Relaxed structures from a DFT study of Sn on Co's site at the basal ⟨a⟩ edge dislocation in Co (P63/mmc)

They can include metastable forms and reference structures, such as a clean host or a free molecule. Learned potentials proposed many of the starting structures, and made any amorphous part.

The defect in the perfect supercell (Co255Sn, net moment 419.6 μB), relaxed in RPBE with the first 22 atoms held:
256
Lattice="20.1267 0 0 10.0633 16.312 0 0 0 8.7151" pbc="T T T"
Co 8.805 6.117 0.726
Co 11.321 6.117 0.726
Co 18.869 10.195 0.726
Co 21.385 10.195 0.726
Co 10.063 0 1.453
Co 10.063 4.078 1.453
Co 20.127 12.234 1.453
Co 10.063 2.039 2.905
Co 10.063 6.117 2.905
Co 20.127 10.195 2.905
Co 20.126 14.273 2.905
Co 8.805 6.117 5.084
Co 11.321 6.117 5.084
Co 18.869 10.195 5.084
Co 21.385 10.195 5.084
Co 10.063 0 5.81
Co 10.063 4.078 5.81
Co 20.127 12.234 5.81
Co 10.063 2.039 7.263
Co 10.063 6.117 7.263
Co 20.127 10.195 7.263
Co 20.126 14.273 7.263
Co 3.796 2.049 0.725
Co 6.3 2.041 0.726
Co 8.809 2.04 0.726
Co 11.318 2.04 0.726
Co 13.828 2.041 0.726
Co 16.332 2.049 0.726
Co 18.823 2.138 0.709
Co 21.432 2.137 0.708
Co 3.779 6.125 0.726
Co 6.292 6.117 0.726
Co 13.835 6.118 0.726
Co 16.349 6.125 0.726
Co 18.866 6.129 0.729
Co 21.389 6.129 0.728
Co 6.285 10.187 0.725
Co 8.802 10.183 0.728
Co 11.325 10.183 0.728
Co 13.842 10.187 0.726
Co 16.355 10.194 0.727
Co 23.899 10.195 0.726
Co 8.76 14.175 0.709
Co 11.368 14.176 0.709
Co 13.859 14.263 0.726
Co 16.364 14.271 0.727
Co 18.873 14.272 0.726
Co 21.382 14.272 0.726
Co 23.891 14.272 0.726
Co 26.395 14.263 0.726
Co 2.614 -0.001 1.45
Sn -0.001 0 1.455
Co 5.054 0 1.451
Co 7.56 0 1.453
Co 12.565 0 1.453
Co 15.071 0 1.452
Co 17.512 0 1.451
Co 2.528 4.096 1.456
Co 5.038 4.083 1.453
Co 7.55 4.079 1.452
Co 12.575 4.079 1.452
Co 15.086 4.083 1.453
Co 17.596 4.096 1.456
Co 20.126 4.104 1.454
Co 5.031 8.156 1.454
Co 7.545 8.152 1.453
Co 10.062 8.151 1.452
Co 12.579 8.152 1.453
Co 15.094 8.156 1.454
Co 17.609 8.159 1.453
Co 20.126 8.161 1.452
Co 22.643 8.16 1.453
Co 10.062 12.207 1.454
Co 12.591 12.216 1.456
Co 15.101 12.228 1.453
Co 17.614 12.233 1.452
Co 22.638 12.233 1.452
Co 25.15 12.229 1.453
Co 27.66 12.215 1.456
Co 2.521 2.041 2.909
Co 5.038 2.042 2.904
Co 7.552 2.039 2.905
Co 12.575 2.04 2.905
Co 15.089 2.042 2.905
Co 17.606 2.04 2.91
Co 5.032 6.118 2.906
Co 7.548 6.115 2.905
Co 12.579 6.115 2.906
Co 15.095 6.118 2.906
Co 17.61 6.131 2.909
Co 20.127 6.129 2.912
Co 22.645 6.131 2.908
Co 7.546 10.181 2.908
Co 10.064 10.183 2.912
Co 12.581 10.181 2.909
Co 15.096 10.194 2.906
Co 17.612 10.197 2.906
Co 22.642 10.197 2.906
Co 25.158 10.194 2.906
Co 12.584 14.271 2.91
Co 15.102 14.27 2.905
Co 17.616 14.272 2.905
Co 22.638 14.273 2.905
Co 25.152 14.27 2.905
Co 27.67 14.271 2.91
Co 20.127 2.135 2.961
Co 10.063 14.176 2.962
Co 3.796 0 3.633
Co 6.3 -0.001 3.631
Co 8.808 0 3.632
Co 11.316 0 3.632
Co 13.824 0 3.631
Co 16.328 0 3.634
Co 3.776 4.08 3.63
Co 6.291 4.078 3.631
Co 8.805 4.078 3.631
Co 11.319 4.078 3.631
Co 13.833 4.078 3.631
Co 16.348 4.08 3.63
Co 18.859 4.095 3.64
Co 21.392 4.095 3.64
Co 6.287 8.151 3.632
Co 8.803 8.152 3.631
Co 11.321 8.152 3.631
Co 13.837 8.152 3.631
Co 16.35 8.16 3.632
Co 18.867 8.16 3.632
Co 21.384 8.16 3.631
Co 23.901 8.16 3.632
Co 8.795 12.216 3.64
Co 11.329 12.216 3.64
Co 13.839 12.231 3.63
Co 16.355 12.234 3.631
Co 18.869 12.233 3.632
Co 21.382 12.234 3.631
Co 23.896 12.234 3.631
Co 26.411 12.231 3.63
Co 1.305 -0.001 3.711
Co 18.819 -0.001 3.712
Co 3.78 2.042 5.082
Co 6.296 2.039 5.083
Co 8.808 2.039 5.083
Co 11.319 2.04 5.083
Co 13.832 2.04 5.083
Co 16.347 2.042 5.083
Co 1.265 2.05 5.105
Co 18.863 2.05 5.106
Co 3.776 6.121 5.084
Co 6.291 6.115 5.084
Co 13.836 6.116 5.084
Co 16.351 6.121 5.084
Co 18.869 6.127 5.091
Co 21.385 6.127 5.092
Co 6.288 10.191 5.084
Co 8.806 10.185 5.091
Co 11.322 10.185 5.091
Co 13.839 10.191 5.084
Co 16.354 10.196 5.084
Co 23.9 10.197 5.084
Co 8.799 14.262 5.106
Co 11.328 14.261 5.107
Co 13.844 14.269 5.083
Co 16.36 14.272 5.083
Co 18.872 14.272 5.084
Co 21.383 14.273 5.083
Co 23.895 14.272 5.083
Co 26.41 14.269 5.083
Co -0.001 0 5.821
Co 2.534 -0.001 5.813
Co 5.044 0 5.809
Co 7.554 0 5.81
Co 12.57 0 5.809
Co 15.08 0 5.809
Co 17.59 0 5.814
Co 2.521 4.088 5.81
Co 5.034 4.079 5.809
Co 7.549 4.077 5.809
Co 12.576 4.078 5.809
Co 15.09 4.08 5.809
Co 17.604 4.088 5.81
Co 20.126 4.086 5.813
Co 10.062 8.15 5.809
Co 5.03 8.156 5.81
Co 7.544 8.151 5.809
Co 12.579 8.151 5.809
Co 15.094 8.156 5.81
Co 17.608 8.16 5.809
Co 20.125 8.162 5.809
Co 22.643 8.16 5.809
Co 7.54 12.223 5.81
Co 10.062 12.225 5.813
Co 12.584 12.223 5.811
Co 15.098 12.232 5.809
Co 17.612 12.234 5.809
Co 22.639 12.234 5.809
Co 25.154 12.232 5.809
Co 5.043 2.043 7.261
Co 7.553 2.04 7.262
Co 12.574 2.04 7.262
Co 15.085 2.043 7.262
Co 20.127 2.043 7.274
Co 2.535 2.05 7.26
Co 17.593 2.05 7.26
Co 5.035 6.118 7.262
Co 7.549 6.115 7.263
Co 12.578 6.115 7.263
Co 15.092 6.118 7.262
Co 17.606 6.127 7.264
Co 20.127 6.132 7.267
Co 22.648 6.128 7.264
Co 7.543 10.185 7.264
Co 10.064 10.18 7.267
Co 12.585 10.185 7.264
Co 15.098 10.194 7.262
Co 17.612 10.197 7.263
Co 22.642 10.197 7.263
Co 25.156 10.194 7.262
Co 10.064 14.269 7.274
Co 12.599 14.262 7.261
Co 15.106 14.269 7.262
Co 17.617 14.272 7.262
Co 22.637 14.272 7.262
Co 25.148 14.269 7.262
Co 27.656 14.262 7.26
Co 1.314 0.001 7.92
Co 18.811 0 7.921
Co 3.805 0 7.984
Co 6.303 0 7.988
Co 8.809 0 7.989
Co 11.315 0 7.988
Co 13.822 0 7.988
Co 16.32 0 7.985
Co 3.779 4.086 7.989
Co 6.293 4.079 7.988
Co 8.806 4.078 7.989
Co 11.318 4.078 7.988
Co 13.832 4.08 7.988
Co 16.346 4.086 7.989
Co 18.863 4.097 7.98
Co 21.389 4.097 7.98
Co 6.287 8.153 7.989
Co 8.803 8.151 7.987
Co 11.321 8.151 7.987
Co 13.837 8.153 7.989
Co 16.351 8.159 7.989
Co 18.867 8.16 7.988
Co 21.384 8.16 7.988
Co 23.9 8.159 7.989
Co 8.799 12.214 7.98
Co 11.324 12.215 7.98
Co 13.842 12.225 7.989
Co 16.356 12.232 7.988
Co 18.87 12.233 7.989
Co 21.382 12.233 7.988
Co 23.895 12.232 7.988
Co 26.409 12.225 7.989
